Relaxed structures from a DFT study of amorphous Ta54Al36C10; melt-quenched

They can include metastable forms, forms that only their symmetry keeps from distorting, and reference structures, such as a clean host or a free molecule. Many lattices were held, and may come from another functional. Learned potentials proposed many of the starting structures, and made any amorphous part.

A cell of the glass (50 Al, 14 C and 76 Ta atoms), relaxed in PBEsol with its volume free:
140
Lattice="13.0849 0 0 0 13.0849 0 0 0 13.0849" pbc="T T T"
C 9.734 11.071 0.215
Ta 2.663 1.985 0.363
Al 11.195 4.306 0.685
Ta 0.869 4.422 0.728
Ta 4.597 7.249 0.805
Ta 10.142 1.694 0.909
Ta 7.743 10.621 0.899
Ta 12.004 6.946 0.98
Al 10.057 8.946 0.958
Ta 2.495 10.067 1.097
C 2.928 3.962 1.373
Al 8.078 4.226 1.633
C 8.002 8.589 1.553
Al 12.916 10.611 1.581
Al 7.949 0.203 1.725
C 0.774 6.397 1.715
Al 12.46 0.113 1.789
Ta 5.116 4.015 1.808
Ta 5.088 1.18 2.005
Al 2.222 12.952 2.016
Ta 7.275 6.691 2.172
Ta 4.77 11.51 2.245
Ta 10.257 11.529 2.171
Al 6.065 9.159 2.342
Al 12.654 2.607 2.38
Ta 2.656 5.848 2.409
Ta 9.968 6.304 2.747
Ta 0.963 8.318 2.798
Al 10.212 3.555 3.024
Ta 2.46 2.848 3.103
Ta 12.714 5.188 3.171
Al 3.681 8.691 3.331
Ta 7.597 2.143 3.436
Ta 11.431 9.029 3.402
Ta 10.424 0.86 3.521
Al 4.999 6.344 3.523
Ta 8.65 9.026 3.525
Ta 7.551 11.62 3.666
Al 2.247 10.869 3.862
Al 6.914 4.656 4.074
Al 12.456 11.737 4.24
Al 3.293 0.353 4.346
Ta 4.97 2.754 4.276
C 10.128 7.636 4.425
Ta 0.537 1.193 4.552
Al 5.892 0.281 4.796
Al 3.387 4.886 4.881
Al 1.343 6.636 4.915
Ta 6.352 8.149 4.913
Ta 5.183 10.662 4.889
Al 9.98 11.258 4.882
Al 11.73 3.271 5.115
Ta 8.523 6.448 5.173
Ta 11.721 6.438 5.259
C 11.611 10.043 5.287
Ta 0.476 9.261 5.426
Al 8.572 0.696 5.507
Ta 9.097 3.606 5.464
Al 0.932 4.145 5.492
Ta 3.697 7.52 5.921
Ta 11.351 0.689 6.046
Al 7.754 10.199 6.069
Al 2.961 2.527 6.159
Al 6.871 2.47 6.235
Ta 10.224 8.674 6.329
Al 2.918 10.124 6.445
Ta 1.176 12.369 6.424
Ta 5.512 5.104 6.643
C 5.568 7.492 6.771
Al 4.224 12.431 6.755
Ta 11.806 11.167 7.048
Ta 0.312 2.171 7.317
Al 10.115 5.816 7.287
Al 9.449 12.191 7.291
Ta 2.61 5.412 7.422
Al 0.459 7.311 7.365
Ta 7.507 7.549 7.511
Ta 6.894 12.581 7.457
Al 10.823 3.113 7.583
Ta 5.421 9.72 7.588
C 4.037 3.877 7.764
Al 7.872 4.617 7.884
Al 2.646 0.872 8.104
Ta 5.097 2.063 8.1
Ta 13.009 4.797 8.126
Al 0.609 9.767 8.065
Al 8.716 1.625 8.445
Al 4.874 6.904 8.553
Al 8.4 10.042 8.605
Ta 2.825 8.538 8.675
Ta 11.574 0.627 8.766
Al 2.269 3.208 8.887
Ta 2.509 11.466 8.874
Al 11.575 6.732 9.138
Ta 11.119 9.388 9.312
Al 4.946 12.511 9.255
Ta 9.095 7.486 9.609
Ta 9.975 4.631 9.828
Ta 4.53 4.384 9.902
Ta 12.847 11.484 9.905
Ta 9.637 12.286 9.874
Al 12.194 2.986 9.983
Al 1.969 5.681 10.128
Ta 6.502 8.656 10.114
Ta 0.86 0.903 10.191
C 5.347 2.433 10.204
Ta 6.879 6.03 10.164
Ta 0.495 7.974 10.236
Al 4.423 10.181 10.17
Ta 6.934 0.85 10.429
Ta 7.307 3.435 10.417
Ta 3.482 1.3 10.701
Ta 6.936 11.242 10.669
C 1.84 12.106 10.758
C 11.106 10.873 10.868
Ta 3.89 7.408 11.085
Ta 9.786 1.944 11.156
Al 1.466 3.298 11.378
Ta 12.528 5.336 11.427
Ta 2.151 10.02 11.399
Ta 9.267 9.977 11.501
Ta 10.576 7.382 11.694
C 5.859 7.454 11.894
C 12.747 7.379 12.12
Ta 12.446 9.568 12.133
Al 5.114 2.674 12.312
Ta 8.995 5.106 12.282
Al 8.657 12.808 12.338
Ta 11.284 12.326 12.46
Al 12.653 1.877 12.629
Ta 3.339 4.911 12.585
Ta 6.151 5.235 12.603
Ta 7.743 7.811 12.679
Ta 5.182 9.791 12.736
Ta 1.001 12.378 12.664
C 3.306 8.681 12.764
Al 3.629 12.239 12.815
Al 6.108 12.764 12.913
Ta 1.638 7.313 13.017
Ta 7.579 2.233 13.077

A cell of the glass (50 Al, 14 C and 76 Ta atoms), relaxed in PBEsol with its volume free:
140
Lattice="13.0466 0 0 0 13.0466 0 0 0 13.0466" pbc="T T T"
Ta 9.899 4.053 0.006
Ta 11.98 5.911 0.202
C 4.365 2.481 0.259
C 7.017 8.505 0.325
C 4.611 12.231 0.26
Ta 10.301 0.866 0.592
Ta 8.95 9.822 0.57
Ta 6.228 10.667 0.643
C 9.573 11.936 0.558
Ta 4.621 8.294 0.802
C 11.113 9.739 0.915
Ta 3.166 10.784 0.864
Ta 0.386 12.47 0.872
Ta 3.174 0.716 0.954
Ta 2.584 6.28 1.168
C 10.176 5.847 1.34
Ta 0.064 9.885 1.64
Ta 2.699 3.418 1.767
Ta 5.566 5.238 1.938
Ta 7.743 2.264 1.993
Al 8.133 12.263 1.984
Al 5.144 2.404 2.129
Ta 12.941 3.598 2.058
Al 0.194 7.199 2.115
Ta 10.58 7.913 2.093
Ta 8.361 5.259 2.269
Ta 7.031 7.715 2.287
Ta 10.715 11.348 2.347
Ta 5.498 12.755 2.371
Al 10.253 2.978 2.506
Al 1.233 1.194 2.711
C 3.527 5.258 2.733
Ta 2.408 8.732 2.804
Al 11.73 0.925 2.859
Al 5.06 9.95 2.852
Al 8.769 9.512 3.338
Ta 2.67 11.727 3.265
C 7.29 0.458 3.409
C 6.704 3.904 3.419
Ta 11.172 5.394 3.419
Al 0.017 11.821 3.506
Ta 4.41 7.071 3.688
Ta 1.668 5.618 3.8
Ta 3.641 1.077 3.92
C 12.992 4.195 4.071
Ta 4.31 3.992 4.208
Ta 9.181 1.075 4.267
Ta 8.703 3.807 4.534
Ta 6.335 1.986 4.648
Al 1.61 2.997 4.558
Ta 12.769 7.691 4.672
Al 9.243 11.616 4.692
Ta 9.302 7.102 4.826
Al 6.574 8.683 4.79
Ta 11.281 9.893 4.815
Ta 6.584 5.628 4.888
Ta 6.325 12.092 4.944
Ta 11.584 2.661 5.02
Al 1.267 10.212 5.004
Al 4.031 9.955 5.057
Al 11.57 12.821 5.35
C 11.286 6.299 5.401
Al 2.417 7.892 5.367
Ta 1.284 0.226 5.554
C 4.956 0.553 5.633
C 1.271 6.413 5.742
Ta 12.913 4.922 6.047
Al 8.742 9.562 6.13
Al 3.706 2.064 6.375
Ta 3.038 5.189 6.392
Al 4.713 7.65 6.447
Ta 3.584 12.18 6.489
Ta 10.244 4.792 6.562
Al 5.725 3.6 6.719
Al 11.198 7.883 6.8
Ta 8.229 2.455 6.905
Al 7.26 7.597 7.12
Ta 5.876 10.261 7.102
Ta 8.203 12.207 7.123
Ta 1.205 2.465 7.19
Ta 0.041 9.805 7.321
Al 10.752 11.113 7.298
Ta 5.909 0.779 7.548
Ta 10.291 0.947 7.475
Al 7.816 5.048 7.634
Al 2.97 9.464 7.571
Ta 0.875 7.264 7.675
Al 5.383 5.791 8.001
Ta 12.766 0.138 8.104
Ta 11.847 2.974 8.229
Al 9.538 6.857 8.412
Al 1.247 4.726 8.502
Al 11.841 5.606 8.71
Al 8.194 9.575 8.744
Ta 2.713 0.755 8.757
Ta 3.903 3.291 8.789
Al 3.1 6.638 8.942
Al 1.658 11.41 8.882
Ta 5.144 8.461 9.196
Ta 4.308 11.285 9.176
Al 6.695 3.066 9.265
Al 8.313 1.019 9.386
Ta 9.608 3.702 9.426
Al 11.962 8.21 9.421
Al 6.946 11.78 9.365
Ta 9.773 11.814 9.702
Al 12.316 10.719 9.826
Ta 7.392 6.991 9.868
Ta 0.952 2.522 10.046
Ta 1.662 8.855 9.957
Al 5.148 0.945 10.148
Ta 5.366 5.076 10.502
Al 2.669 4.728 10.627
Ta 10.888 1.275 10.736
Ta 0.558 6.444 10.773
Al 10.427 6.272 10.934
Ta 0.347 13.027 10.852
Al 9.562 9.14 10.95
Ta 11.966 3.979 11.101
Al 8.036 4.866 11.294
Ta 6.803 9.232 11.401
Al 5.599 11.729 11.441
Ta 3.731 7.103 11.528
Al 3.917 9.752 11.465
Ta 3.034 12.472 11.48
Ta 3.222 2.247 11.562
Al 8.384 2.017 11.961
Al 0.913 10.611 12.032
Ta 8.278 12.245 11.958
Ta 11.81 8.486 12.347
Ta 11.221 11.372 12.322
C 11.961 0.344 12.453
Al 6.253 6.565 12.582
Al 1.228 4.395 12.66
Al 4.028 4.651 12.751
Ta 5.879 0.872 12.902
Ta 0.334 1.899 12.862
Al 1.587 8.313 12.856
Ta 6.382 3.604 12.953
Ta 8.9 7.049 12.994

A cell of the glass (50 Al, 14 C and 76 Ta atoms), relaxed in PBEsol with its volume free:
140
Lattice="13.0841 0 0 0 13.0841 0 0 0 13.0841" pbc="T T T"
Al 3.073 8.321 0.146
Ta 7.414 9.075 0.085
Ta 11.547 0.17 0.223
Al 2.677 4.166 0.333
Ta 5.463 3.583 0.548
Ta 4.803 10.376 0.73
Ta 1.982 10.87 0.912
Al 9.105 1.567 1.203
Ta 9.044 6.977 1.152
Al 5.248 7.828 1.224
Al 1.764 6.534 1.296
Ta 12.168 10.701 1.315
Ta 1.478 0.491 1.64
Ta 8.14 4.101 1.68
Ta 0.256 4.444 1.664
Ta 4.303 12.968 1.871
Ta 11.525 7.981 1.997
Ta 9.308 9.72 2.017
Ta 7.275 11.834 2.009
Al 4.239 5.546 2.096
Ta 11.552 2.454 2.243
Al 10.769 5.15 2.25
Al 6.639 1.526 2.41
Ta 3.624 2.693 2.436
Ta 9.918 12.355 2.496
Ta 6.796 6.447 2.744
Al 0.933 9.063 2.669
C 5.356 11.224 2.665
C 2.529 12.091 2.712
Al 12.316 13.023 2.939
C 8.916 5.72 3.111
Al 5.972 3.896 3.304
Ta 6.349 9.395 3.321
Al 1.148 2.331 3.475
Ta 0.263 6.574 3.476
C 4.68 1.259 3.603
Al 3.006 7.607 3.587
Ta 3.594 10.426 3.577
Ta 9.1 2.664 3.847
Ta 11.411 10.087 3.921
Ta 9.278 7.698 3.997
Ta 0.965 11.379 4.031
Ta 2.352 4.849 4.091
Al 12.854 4.154 4.324
Al 8.297 0.245 4.401
Ta 5.745 12.625 4.382
Ta 2.94 0.352 4.506
Ta 8.444 10.648 4.648
Ta 4.86 5.928 4.789
Al 11.553 2.109 4.938
Ta 7.733 5.144 5
Ta 10.469 4.913 5.083
Al 11.665 7.474 5.244
Al 0.342 0.509 5.291
Ta 4.334 2.842 5.311
Ta 10.763 12.558 5.267
Ta 1.171 8.782 5.42
C 2.557 6.773 5.611
Ta 6.828 7.767 5.666
C 8.805 3.534 5.79
Al 6.972 2.206 5.982
Ta 4.073 8.361 6.003
Ta 1.519 2.885 6.205
Ta 0.572 5.826 6.241
Ta 5.765 10.552 6.155
Al 2.929 10.946 6.213
C 3.172 1.419 6.388
Ta 10.596 9.588 6.43
Ta 12.92 11.182 6.648
Ta 9.643 1.866 6.72
Al 9.197 7.165 6.666
Ta 3.261 5.087 6.98
C 7.448 6.018 6.952
Ta 7.68 12.651 6.973
Ta 4.777 0.101 7.173
Ta 1.832 0.066 7.443
Al 11.872 3.602 7.428
C 5.962 8.741 7.361
Al 12.081 0.748 7.508
Ta 5.981 4.461 7.596
Al 11.295 6.076 7.598
Al 12.733 8.202 7.642
Ta 8.985 4.568 7.654
Ta 8.06 9.756 7.69
Ta 2.233 7.458 7.899
Al 10.156 11.724 7.859
Ta 3.57 2.478 8.252
C 6.461 0.216 8.605
Ta 7.096 7.297 8.624
Al 1.523 9.982 8.591
Al 6.046 11.251 8.732
Ta 7.335 2.226 8.843
Al 0.834 2.322 8.764
C 4.156 4.4 8.841
Ta 4.482 8.954 8.884
Ta 0.611 5.401 9.001
Al 11.982 10.17 9.027
Al 9.801 0.782 9.085
Ta 10.076 8.317 9.125
Al 3.487 11.694 9.238
Al 4.648 6.248 9.322
Al 0.325 12.315 9.436
Al 2.478 0.866 10.147
Al 9.739 3.174 10.091
Al 7.58 4.885 10.074
Ta 11.028 5.539 10.181
Ta 7.773 12.47 10.221
Ta 5.208 0.686 10.294
Ta 5.228 3.523 10.443
Ta 12.883 7.92 10.443
Ta 7.997 9.73 10.513
Al 12.618 3.487 10.584
Al 2.449 3.784 10.585
Ta 10.458 11.634 10.63
Al 2.531 7.167 10.674
Al 11.93 1.057 10.759
C 10.846 7.475 11.001
Ta 2.737 9.808 11.109
Ta 8.648 7.24 11.214
Al 5.65 10.869 11.289
Ta 5.399 8.112 11.406
Ta 0.09 10.658 11.532
Ta 9.369 0.914 11.694
Ta 7.521 2.719 12.003
Ta 0.703 5.425 11.97
C 5.458 2.048 12.08
Al 4.299 5.711 12.131
Ta 3.465 12.219 12.116
Al 0.977 0.005 12.174
Al 9.124 4.913 12.306
Ta 10.554 9.111 12.376
C 11.288 11.184 12.508
Ta 3.43 1.672 12.692
Ta 10.992 3.158 12.737
Al 6.308 0.181 12.799
Ta 11.415 6.363 12.806
Al 0.54 2.468 12.928
Al 6.79 6.035 12.944
Al 8.996 11.438 12.9
Al 0.367 8.465 13.042
